Relaxed structures: RaTe3

In RaTe3, a fraction x of the Ra atoms was replaced by Ba. Every composition used one cell of 8 atoms with 2 of these sites, and the atoms and the lattice relaxed.

RaTe3 (P-421m), relaxed in PBEsol+SOC (our DFT code):
{"group": "P-42_1m", "cell": {"a": 7.989, "c": 4.322}, "sites": [["Ra", "2a", 0, 0, 0], ["Te", "2c", 0, 0.5, 0.9578], ["Te", "4e", 0.1917, 0.6917, 0.4986]]}

RaTe3 (P-421m), relaxed in r2SCAN (our DFT code):
{"group": "P-42_1m", "cell": {"a": 8.162, "c": 4.581}, "sites": [["Ra", "2a", 0, 0, 0], ["Te", "2c", 0, 0.5, 0.8584], ["Te", "4e", 0.1976, 0.6976, 0.5062]]}

RaTe3 (P-421m), relaxed in mBEEF (VASP):
{"group": "P-42_1m", "cell": {"a": 8.2, "c": 4.653}, "sites": [["Ra", "2a", 0, 0, 0], ["Te", "2c", 0, 0.5, 0.8316], ["Te", "4e", 0.1985, 0.6985, 0.503]]}

BaRaTe6 (P-4), relaxed in PBEsol+SOC (our DFT code):
{"group": "P-4", "cell": {"a": 7.928, "c": 4.294}, "sites": [["Ba", "1a", 0, 0, 0], ["Ra", "1c", 0.5, 0.5, 0], ["Te", "2g", 0, 0.5, 0.9559], ["Te", "4h", 0.1906, 0.6975, 0.4985]]}

BaRaTe6 (P-4), relaxed in r2SCAN (our DFT code):
{"group": "P-4", "cell": {"a": 8.104, "c": 4.527}, "sites": [["Ba", "1a", 0, 0, 0], ["Ra", "1c", 0.5, 0.5, 0], ["Te", "2g", 0, 0.5, 0.864], ["Te", "4h", 0.1952, 0.7025, 0.5063]]}

BaRaTe6 (P-4), relaxed in mBEEF (VASP):
{"group": "P-4", "cell": {"a": 8.148, "c": 4.599}, "sites": [["Ba", "1a", 0, 0, 0], ["Ra", "1c", 0.5, 0.5, 0], ["Te", "2g", 0, 0.5, 0.8363], ["Te", "4h", 0.1965, 0.7026, 0.5021]]}

BaTe3 (P-421m), relaxed in PBEsol+SOC (our DFT code):
{"group": "P-42_1m", "cell": {"a": 7.866, "c": 4.268}, "sites": [["Ba", "2a", 0, 0, 0], ["Te", "2c", 0, 0.5, 0.9544], ["Te", "4e", 0.1963, 0.6963, 0.4983]]}
